Relaxed point defects in TaCuRb2Te4 (Fddd)

Each is one defect in a periodic cell, named by the atoms that it adds and removes. Nearby atoms may have rearranged, and its site needn't be the most stable one. Unless it was free, the lattice is the bulk crystal's, which may come from another functional.

Rb in place of one Te atom (Cu6Rb13Ta6Te23, charge +2, atomic moments summing to 0.6 μB), relaxed in r2SCAN+rVV10:
48
Lattice="-9.0106 7.3512 0 -9.0106 -7.3512 0 0 7.3512 13.0715" pbc="T T T"
Rb -3.657 -1.403 1.203
Rb -9.715 -2.172 1.273
Rb -6.713 5.416 1.388
Te -12.664 0.057 1.494
Te -3.77 3.152 1.708
Te -9.489 7.913 1.704
Te -7.065 0.4 1.848
Te -9.879 3.713 1.796
Te -6.383 -3.781 2.007
Ta -11.292 1.817 2.823
Cu -14.135 1.57 2.95
Ta -5.319 1.75 3.263
Cu -2.184 1.781 3.264
Ta -17.058 1.987 3.339
Cu -8.406 2.08 3.326
Te -3.74 0.156 4.652
Te -9.729 -4.024 4.811
Te -6.487 7.782 4.795
Te -6.702 3.296 4.851
Rb -3.658 5.451 5.018
Te -10.239 1.111 5.053
Rb -9.523 5.645 5.091
Rb -7.489 -1.178 5.27
Rb -13.424 3.974 5.391
Rb -11.289 9.124 7.992
Rb -8.158 1.801 8.183
Te -11.238 3.831 8.213
Te -14.242 6.852 8.185
Te -11.209 -0.426 8.273
Te -5.193 3.991 8.274
Te -8.291 6.935 8.303
Rb -5.278 8.959 8.281
Te -8.201 11.226 8.275
Cu -9.734 5.34 9.748
Ta -12.752 5.365 9.734
Cu -15.728 5.399 9.769
Ta -6.748 5.432 9.791
Ta -0.701 5.403 9.777
Cu -3.731 5.494 9.814
Te -11.225 6.878 11.212
Te -14.248 3.9 11.288
Te -8.228 3.875 11.286
Te -17.202 6.905 11.288
Te -5.288 6.977 11.312
Te -11.268 11.298 11.282
Rb -11.214 1.725 11.493
Rb -14.226 9.138 11.573
Rb -8.31 9.146 11.615

Cu in place of one Te atom (Cu7Rb12Ta6Te23, charge +1), relaxed in r2SCAN+rVV10:
48
Lattice="-9.0106 7.3512 0 -9.0106 -7.3512 0 0 7.3512 13.0715" pbc="T T T"
Rb -9.708 -1.94 1.367
Rb -3.639 -1.56 1.364
Rb -6.67 5.457 1.392
Te -3.704 3.292 1.69
Te -12.763 0.398 1.796
Te -6.847 0.401 1.811
Te -9.498 7.852 1.761
Te -9.806 3.556 1.937
Te -6.412 -3.818 2.004
Cu -2.162 1.858 3.24
Ta -11.244 1.857 3.277
Ta -5.225 1.851 3.26
Cu -8.248 1.966 3.343
Ta -17.089 2.016 3.35
Cu -13.917 2.137 3.633
Te -3.674 0.283 4.694
Te -9.75 -3.905 4.759
Te -6.666 3.407 4.798
Te -9.77 0.455 4.871
Te -6.55 7.934 4.915
Rb -9.593 5.692 4.988
Rb -3.718 5.557 5.081
Rb -6.701 -1.811 5.177
Cu -12.279 2.992 5.305
Te -11.532 3.972 7.73
Rb -11.328 9.172 7.927
Rb -8.368 1.876 7.984
Rb -14.403 1.676 8.206
Te -8.345 6.948 8.227
Te -5.28 3.971 8.283
Te -14.441 7.09 8.278
Te -8.359 11.3 8.276
Te -11.361 -0.344 8.356
Cu -9.893 5.324 9.492
Ta -12.902 5.429 9.541
Cu -15.853 5.46 9.748
Ta -6.878 5.41 9.753
Ta -0.825 5.457 9.818
Cu -3.845 5.478 9.851
Te -14.299 3.911 11.144
Te -8.479 3.862 11.145
Te -11.318 6.827 11.062
Te -17.299 6.932 11.322
Te -5.443 6.904 11.349
Te -11.35 11.309 11.337
Rb -11.367 1.69 11.595
Rb -14.343 9.199 11.644
Rb -8.385 9.181 11.648

Cu in place of one Te atom (Cu7Rb12Ta6Te23, charge -1), relaxed in r2SCAN+rVV10:
48
Lattice="-9.0106 7.3512 0 -9.0106 -7.3512 0 0 7.3512 13.0715" pbc="T T T"
Rb -6.654 5.527 1.448
Rb -9.76 -1.865 1.453
Rb -3.643 -1.697 1.462
Te -12.735 0.364 1.69
Te -3.727 3.259 1.665
Te -9.58 7.825 1.728
Te -6.829 0.356 1.814
Te -9.762 3.506 1.845
Te -6.477 -3.832 2.043
Cu -2.213 1.83 3.239
Ta -5.227 1.821 3.252
Cu -8.267 1.942 3.313
Ta -17.182 1.991 3.336
Ta -11.328 1.955 3.325
Cu -13.923 2.176 3.66
Te -3.692 0.262 4.718
Te -9.827 -3.932 4.779
Te -9.779 0.414 4.805
Te -6.667 3.395 4.764
Te -6.584 7.954 4.883
Rb -9.585 5.638 4.95
Rb -3.749 5.635 4.969
Rb -6.716 -1.857 5.181
Cu -12.218 3.296 5.208
Te -11.487 4.028 7.797
Rb -8.386 1.886 7.898
Rb -11.342 9.13 7.948
Rb -14.318 1.723 8.107
Te -11.323 -0.375 8.337
Te -5.273 3.999 8.252
Te -8.327 6.971 8.25
Te -14.442 7.077 8.292
Te -8.342 11.262 8.296
Cu -9.884 5.357 9.552
Ta -12.85 5.453 9.616
Cu -15.831 5.438 9.76
Ta -6.849 5.43 9.758
Ta -0.818 5.422 9.824
Cu -3.821 5.471 9.838
Te -14.281 3.894 11.174
Te -8.433 3.868 11.153
Te -11.296 6.867 11.159
Te -17.303 6.893 11.335
Te -11.358 11.273 11.328
Te -5.392 6.898 11.365
Rb -11.339 1.717 11.561
Rb -14.35 9.143 11.7
Rb -8.359 9.173 11.702

Cu in place of one Ta atom (Cu7Rb12Ta5Te24, charge -4), relaxed in r2SCAN+rVV10:
48
Lattice="-9.0106 7.3512 0 -9.0106 -7.3512 0 0 7.3512 13.0715" pbc="T T T"
Rb -3.741 -1.8 1.532
Te -6.609 -4.017 1.686
Rb -9.708 -2.257 1.696
Te -6.876 0.293 1.718
Te -0.874 0.436 1.708
Te -9.686 3.383 1.721
Rb -6.845 5.896 1.707
Te -12.627 0.297 1.78
Te -3.948 3.381 1.777
Cu -17.199 1.844 3.265
Cu -14.171 1.844 3.26
Ta -11.152 1.843 3.268
Cu -8.289 1.837 3.267
Ta -5.425 1.839 3.267
Cu -2.434 1.84 3.27
Rb -6.845 -2.211 4.826
Te -9.692 0.298 4.816
Te -3.95 0.297 4.761
Te -0.873 3.242 4.826
Te -12.63 3.39 4.751
Te -6.878 3.387 4.811
Rb -9.708 5.942 4.835
Te -6.605 7.704 4.842
Rb -3.738 5.483 5
Rb -14.241 1.812 7.843
Rb -11.274 9.226 7.857
Rb -8.251 1.84 7.981
Te -17.261 4.028 8.225
Te -11.249 -0.306 8.316
Te -11.24 4.04 8.262
Te -5.245 4.019 8.285
Te -14.274 7.029 8.305
Te -8.258 7.031 8.267
Cu -15.777 5.513 9.8
Ta -12.754 5.515 9.802
Cu -9.732 5.514 9.803
Ta -6.779 5.515 9.803
Cu -3.732 5.513 9.803
Ta -0.702 5.516 9.8
Te -14.274 3.999 11.298
Te -8.256 4 11.34
Te -11.24 6.989 11.344
Te -5.242 7.011 11.319
Te -11.243 11.336 11.288
Te -17.258 7.002 11.374
Rb -8.253 9.19 11.624
Rb -11.276 1.805 11.747
Rb -14.242 9.222 11.762

Cu in place of one Ta atom (Cu7Rb12Ta5Te24, charge -3, atomic moments summing to 0.7 μB), relaxed in r2SCAN+rVV10:
48
Lattice="-9.0106 7.3512 0 -9.0106 -7.3512 0 0 7.3512 13.0715" pbc="T T T"
Rb -3.652 -1.702 1.512
Te -6.517 -3.872 1.684
Rb -9.727 -2.263 1.653
Te -6.903 0.291 1.732
Te -9.755 3.362 1.72
Rb -6.866 5.761 1.679
Te -12.699 0.279 1.788
Te -0.737 0.653 1.806
Te -3.978 3.374 1.752
Cu -16.854 1.84 3.265
Cu -14.223 1.84 3.271
Ta -11.241 1.838 3.266
Cu -8.336 1.837 3.265
Ta -5.456 1.84 3.265
Cu -2.529 1.84 3.263
Te -0.74 3.029 4.726
Te -12.695 3.398 4.749
Te -9.754 0.315 4.812
Te -3.975 0.307 4.777
Te -6.908 3.384 4.8
Te -6.523 7.552 4.849
Rb -6.862 -2.082 4.852
Rb -9.727 5.939 4.876
Rb -3.657 5.382 5.017
Rb -14.261 1.806 7.823
Rb -11.269 9.216 7.869
Rb -8.269 1.867 7.969
Te -17.262 4.063 8.211
Te -11.25 4.076 8.228
Te -11.262 -0.28 8.349
Te -5.252 4.033 8.273
Te -14.286 7.069 8.342
Te -8.266 7.051 8.297
Cu -15.772 5.516 9.804
Ta -12.76 5.518 9.802
Cu -9.743 5.513 9.805
Ta -6.776 5.521 9.803
Cu -3.745 5.514 9.804
Ta -0.722 5.517 9.801
Te -14.282 3.965 11.264
Te -8.255 3.984 11.311
Te -5.246 7.005 11.331
Te -11.256 11.311 11.256
Te -17.264 6.972 11.392
Te -11.249 6.958 11.377
Rb -8.268 9.166 11.635
Rb -11.268 1.822 11.733
Rb -14.261 9.229 11.779

Ta in place of one Te atom (Cu6Rb12Ta7Te23, charge -1), relaxed in r2SCAN+rVV10:
48
Lattice="-9.0106 7.3512 0 -9.0106 -7.3512 0 0 7.3512 13.0715" pbc="T T T"
Rb -3.506 -1.797 1.449
Rb -9.785 -1.755 1.541
Rb -6.517 5.522 1.473
Te -12.684 0.451 1.655
Te -3.645 3.198 1.74
Te -6.737 0.329 1.839
Te -9.456 7.807 1.771
Te -9.504 3.549 1.863
Te -6.574 -3.669 2.058
Ta -5.12 1.713 3.308
Cu -2.146 1.713 3.292
Cu -13.975 2.089 3.299
Cu -8.167 1.898 3.366
Ta -17.159 2.049 3.375
Ta -11.249 2.081 3.381
Te -3.603 0.043 4.712
Te -9.863 -3.942 4.801
Te -9.697 0.346 4.808
Rb -9.353 5.63 4.846
Te -6.515 3.282 4.859
Te -15.482 0.854 5.003
Ta -12.542 3.359 4.961
Rb -3.739 5.728 4.98
Rb -6.823 -1.753 5.267
Te -11.6 4.126 7.706
Rb -8.52 1.944 7.84
Rb -11.341 9.099 7.88
Te -8.32 6.88 8.168
Te -5.298 3.92 8.34
Rb -5.412 9.078 8.343
Te -8.392 11.27 8.325
Te -11.399 -0.346 8.401
Te -14.512 7.171 8.379
Cu -9.951 5.355 9.477
Ta -12.9 5.531 9.596
Cu -15.873 5.435 9.781
Ta -6.919 5.361 9.771
Ta -0.867 5.438 9.854
Cu -3.874 5.457 9.894
Te -8.577 3.836 11.126
Te -11.286 6.932 11.077
Te -14.251 3.965 11.208
Te -5.499 6.833 11.411
Te -17.331 6.868 11.38
Te -11.379 11.264 11.352
Rb -11.402 1.6 11.709
Rb -14.427 9.215 11.809
Rb -8.371 9.244 11.844

Ta in place of one Te atom (Cu6Rb12Ta7Te23, charge -3), loosely relaxed in r2SCAN+rVV10:
48
Lattice="-9.0106 7.3512 0 -9.0106 -7.3512 0 0 7.3512 13.0715" pbc="T T T"
Rb -3.555 -1.913 1.174
Rb -6.427 5.488 1.448
Rb -10.02 -1.661 1.551
Te -3.701 3.006 1.57
Te -9.472 7.744 1.651
Te -6.874 0.231 1.834
Te -12.814 0.715 1.848
Te -9.49 3.579 1.828
Te -6.671 -3.672 2.209
Ta -5.084 1.488 3.234
Cu -2.24 1.497 3.183
Ta -17.267 1.951 3.349
Cu -8.18 1.917 3.351
Ta -11.36 2.422 3.504
Cu -14.083 2.28 3.744
Te -3.642 -0.426 4.5
Te -1.068 3.202 4.787
Te -6.348 3.098 4.863
Ta -12.615 4.059 4.874
Te -6.671 7.957 4.922
Te -9.833 0.717 4.992
Rb -9.185 5.444 4.982
Rb -3.709 5.801 4.988
Rb -7.138 -1.639 5.263
Te -11.596 3.92 7.492
Rb -11.362 9.039 7.935
Rb -8.341 1.948 8.036
Rb -14.358 1.724 8.055
Te -14.338 7.048 8.221
Te -8.335 11.22 8.236
Te -5.263 4.025 8.316
Te -8.392 6.924 8.309
Te -11.288 -0.347 8.352
Cu -9.988 5.4 9.635
Ta -12.661 5.469 9.564
Cu -15.759 5.383 9.662
Ta -0.788 5.391 9.779
Ta -6.834 5.464 9.826
Cu -3.79 5.511 9.874
Te -14.155 3.854 11.055
Te -8.495 3.957 11.213
Te -11.325 11.197 11.238
Te -17.222 6.793 11.307
Te -11.424 7.067 11.293
Te -5.354 6.978 11.371
Rb -11.235 1.672 11.538
Rb -14.411 9.171 11.746
Rb -8.322 9.177 11.794

Ta in place of one Te atom (Cu6Rb12Ta7Te23, charge -2, atomic moments summing to 0.6 μB), loosely relaxed in r2SCAN+rVV10:
48
Lattice="-9.0106 7.3512 0 -9.0106 -7.3512 0 0 7.3512 13.0715" pbc="T T T"
Rb -3.56 -1.883 1.16
Rb -6.42 5.475 1.437
Rb -10.013 -1.688 1.53
Te -3.693 2.966 1.585
Te -9.415 7.772 1.678
Te -6.912 0.245 1.832
Te -12.812 0.691 1.832
Te -9.534 3.62 1.865
Te -6.647 -3.633 2.213
Ta -5.118 1.5 3.229
Cu -2.214 1.503 3.198
Cu -8.208 1.937 3.353
Ta -17.221 1.983 3.382
Ta -11.378 2.385 3.464
Cu -14.078 2.26 3.698
Te -3.653 -0.409 4.447
Te -1.042 3.224 4.789
Te -6.378 3.093 4.873
Ta -12.665 4.051 4.896
Te -6.636 7.957 4.946
Te -9.866 0.748 4.994
Rb -9.208 5.48 4.976
Rb -3.712 5.775 5.008
Rb -7.191 -1.596 5.275
Te -11.557 3.933 7.501
Rb -11.37 9.048 7.914
Rb -14.335 1.713 8.088
Rb -8.339 1.932 8.052
Te -14.344 7.032 8.219
Te -5.27 4.015 8.319
Te -8.372 6.939 8.298
Te -8.335 11.206 8.253
Te -11.294 -0.366 8.362
Cu -9.956 5.401 9.628
Ta -12.67 5.458 9.554
Cu -15.754 5.367 9.664
Ta -0.785 5.383 9.786
Ta -6.847 5.457 9.814
Cu -3.799 5.501 9.881
Te -14.14 3.847 11.056
Te -8.49 3.952 11.223
Te -11.383 7.042 11.246
Te -11.325 11.197 11.241
Te -17.212 6.785 11.304
Te -5.375 6.968 11.366
Rb -11.236 1.647 11.548
Rb -14.402 9.168 11.731
Rb -8.32 9.195 11.788

Ta in place of one Cu atom (Cu5Rb12Ta7Te24, charge +2), relaxed in r2SCAN+rVV10:
48
Lattice="-9.0106 7.3512 0 -9.0106 -7.3512 0 0 7.3512 13.0715" pbc="T T T"
Rb -9.805 -1.949 1.351
Rb -3.768 -1.833 1.362
Rb -6.744 5.635 1.356
Te -6.806 0.277 1.672
Te -9.748 3.423 1.676
Te -6.75 -4 1.768
Te -12.749 0.341 1.754
Te -0.793 0.347 1.75
Te -3.802 3.363 1.78
Ta -17.29 1.841 3.266
Cu -14.278 1.84 3.271
Ta -11.274 1.839 3.265
Ta -8.282 1.844 3.267
Ta -5.281 1.848 3.27
Cu -2.287 1.836 3.27
Te -9.746 0.244 4.842
Te -3.814 0.316 4.753
Te -12.741 3.348 4.772
Te -0.794 3.333 4.783
Te -6.754 7.688 4.774
Te -6.815 3.427 4.855
Rb -6.74 -1.951 5.177
Rb -3.771 5.517 5.17
Rb -9.809 5.638 5.179
Rb -14.256 1.838 8.025
Rb -11.256 9.196 8.024
Rb -8.25 1.837 8.105
Te -11.259 -0.312 8.309
Te -11.237 4.005 8.297
Te -5.232 3.993 8.308
Te -14.261 7.03 8.3
Te -8.256 7.035 8.303
Te -8.235 11.349 8.303
Cu -15.749 5.515 9.804
Ta -12.751 5.514 9.804
Cu -9.736 5.514 9.803
Ta -6.748 5.513 9.802
Cu -3.73 5.512 9.8
Ta -0.733 5.514 9.802
Te -8.238 -0.316 11.297
Te -14.263 4.002 11.311
Te -8.256 3.994 11.302
Te -11.236 7.027 11.307
Te -5.231 7.035 11.292
Te -11.259 11.34 11.295
Rb -8.247 9.195 11.494
Rb -11.256 1.833 11.58
Rb -14.257 9.194 11.578

One Cu vacancy (Cu11Rb24Ta12Te48, charge -1), loosely relaxed in r2SCAN+rVV10:
95
Lattice="0 14.7024 0 9.0106 0 13.0715 9.0106 0 -13.0715" pbc="T T T"
Rb 8.256 5.531 -11.582
Te 8.251 0.338 -11.328
Te 8.253 10.694 -11.32
Ta 9.751 1.843 -9.805
Cu 6.786 1.854 -9.804
Cu 9.747 9.2 -9.803
Te 11.25 0.336 -8.283
Te 8.258 3.353 -8.278
Te 8.257 7.699 -8.285
Te 11.248 10.689 -8.282
Rb 11.247 5.535 -8.026
Rb 8.262 12.854 -8.025
Rb 6.763 1.844 -5.064
Rb 12.772 1.83 -5.063
Rb 3.751 9.192 -5.068
Rb 9.767 9.184 -5.047
Te 3.758 4.004 -4.784
Te 9.791 4.004 -4.778
Te 6.752 7.012 -4.781
Te 12.769 7.014 -4.786
Te 6.779 11.356 -4.791
Te 12.772 11.353 -4.792
Te 3.762 14.36 -4.787
Te 9.75 14.37 -4.778
Ta 2.254 5.507 -3.269
Cu 5.254 5.5 -3.271
Ta 8.27 5.506 -3.27
Cu 11.292 5.5 -3.264
Ta 14.281 5.51 -3.268
Cu 2.282 12.848 -3.27
Cu 14.266 12.848 -3.269
Ta 5.27 12.86 -3.268
Cu 8.27 12.854 -3.266
Ta 11.266 12.865 -3.27
Te 6.757 4.005 -1.764
Te 15.768 11.352 -1.756
Te 12.777 14.359 -1.754
Te 12.777 4.004 -1.749
Te 3.766 7.012 -1.749
Te 9.788 6.994 -1.74
Te 15.791 7.013 -1.747
Te 3.764 11.351 -1.748
Te 9.758 11.369 -1.737
Te 6.777 14.359 -1.748
Rb 3.766 1.85 -1.475
Rb 15.782 1.832 -1.472
Rb 6.782 9.193 -1.468
Rb 12.767 9.191 -1.467
Rb 9.773 1.842 -1.374
Rb 11.225 5.413 1.52
Rb 5.249 5.49 1.494
Rb 2.227 12.848 1.49
Rb 14.247 12.888 1.495
Rb 8.267 12.962 1.523
Te 5.158 0.33 1.732
Te 2.234 3.355 1.744
Te 14.336 3.359 1.727
Te 2.235 7.703 1.748
Te 11.311 0.369 1.793
Te 8.193 3.305 1.795
Te 8.243 7.694 1.751
Te 14.236 7.695 1.754
Te 5.262 10.708 1.755
Te 11.259 10.707 1.755
Ta 6.675 1.84 3.272
Ta 12.827 1.84 3.265
Cu 3.7 1.854 3.268
Ta 3.756 9.196 3.268
Cu 6.745 9.207 3.265
Ta 9.753 9.196 3.269
Cu 12.753 9.208 3.271
Ta 15.748 9.196 3.271
Te 8.191 0.363 4.738
Te 11.309 3.309 4.738
Te 14.344 0.331 4.804
Te 5.165 3.353 4.818
Te 5.27 7.693 4.782
Te 11.263 7.69 4.782
Te 8.245 10.704 4.784
Te 14.241 10.705 4.788
Rb 8.274 5.418 5.013
Rb 14.252 5.493 5.041
Rb 5.253 12.891 5.041
Rb 11.233 12.967 5.014
Rb 9.764 1.833 7.909
Rb 6.774 9.188 8.004
Te 6.776 4.012 8.281
Te 9.754 7.003 8.273
Te 9.787 11.375 8.268
Te 6.755 14.361 8.3
Cu 8.27 5.506 9.802
Ta 8.271 12.863 9.803
Te 9.753 3.999 11.314
Te 9.795 14.361 11.31
Rb 9.775 9.195 11.581

One Rb vacancy (Cu12Rb23Ta12Te48, charge -1), relaxed in r2SCAN+rVV10:
95
Lattice="0 14.7024 0 9.0106 0 13.0715 9.0106 0 -13.0715" pbc="T T T"
Rb 8.247 5.498 -11.581
Te 8.228 0.346 -11.315
Te 8.252 10.69 -11.318
Ta 9.748 1.84 -9.797
Cu 9.747 9.198 -9.8
Te 11.256 0.341 -8.278
Te 8.247 3.343 -8.275
Te 8.256 7.688 -8.281
Te 11.248 10.691 -8.28
Rb 11.263 5.524 -8.041
Rb 8.244 12.859 -8.037
Rb 3.736 9.199 -5.039
Rb 9.769 9.181 -5.045
Rb 6.882 1.815 -4.938
Rb 12.663 1.834 -4.929
Te 9.782 4.13 -4.866
Te 9.766 14.24 -4.853
Te 12.809 7.038 -4.802
Te 6.754 11.336 -4.783
Te 3.77 14.372 -4.775
Te 3.81 3.98 -4.743
Te 6.714 7.033 -4.745
Te 12.831 11.309 -4.741
Ta 8.283 5.54 -3.266
Ta 14.279 5.51 -3.264
Cu 11.285 5.57 -3.303
Cu 8.273 12.809 -3.271
Ta 11.271 12.821 -3.265
Cu 2.281 12.864 -3.261
Ta 5.275 12.861 -3.254
Ta 2.276 5.473 -3.245
Cu 5.293 5.478 -3.196
Cu 14.274 12.861 -3.207
Te 12.721 4.027 -1.786
Te 9.799 7.054 -1.76
Te 6.823 14.357 -1.773
Te 6.846 3.987 -1.738
Te 3.766 6.975 -1.703
Te 15.811 6.992 -1.735
Te 9.757 11.314 -1.748
Te 3.75 11.367 -1.729
Te 15.79 11.381 -1.708
Te 12.722 14.366 -1.742
Rb 3.816 1.844 -1.47
Rb 15.732 1.832 -1.469
Rb 6.756 9.184 -1.481
Rb 12.799 9.185 -1.478
Rb 11.207 5.414 1.396
Rb 8.286 12.958 1.41
Rb 5.257 5.486 1.481
Rb 2.24 12.878 1.493
Rb 14.237 12.896 1.484
Te 2.237 7.701 1.748
Te 8.243 7.694 1.742
Te 5.225 0.333 1.768
Te 11.257 0.391 1.769
Te 2.254 3.339 1.756
Te 8.228 3.313 1.785
Te 14.269 3.357 1.763
Te 14.237 7.675 1.762
Te 5.262 10.717 1.76
Te 11.266 10.704 1.756
Cu 3.742 1.847 3.288
Ta 6.738 1.819 3.308
Cu 9.743 1.854 3.298
Ta 12.757 1.867 3.301
Cu 15.752 1.859 3.283
Ta 3.753 9.201 3.266
Cu 6.744 9.206 3.256
Ta 9.755 9.193 3.264
Cu 12.763 9.204 3.268
Ta 15.752 9.184 3.27
Te 8.27 0.326 4.816
Te 14.274 0.367 4.822
Te 5.223 3.307 4.844
Te 11.232 3.362 4.818
Te 5.269 7.697 4.775
Te 11.268 7.685 4.773
Te 8.244 10.702 4.775
Te 14.248 10.694 4.789
Rb 8.24 5.495 5.05
Rb 14.261 5.498 5.091
Rb 5.246 12.879 5.1
Rb 11.265 12.888 5.052
Rb 9.771 1.829 8.039
Rb 6.804 9.169 8.036
Te 6.772 3.981 8.303
Te 9.785 6.958 8.278
Te 9.771 11.395 8.284
Te 6.734 14.377 8.33
Cu 8.278 5.48 9.807
Ta 8.27 12.885 9.828
Te 9.759 3.967 11.323
Te 9.8 14.388 11.324
Rb 9.777 9.186 11.583
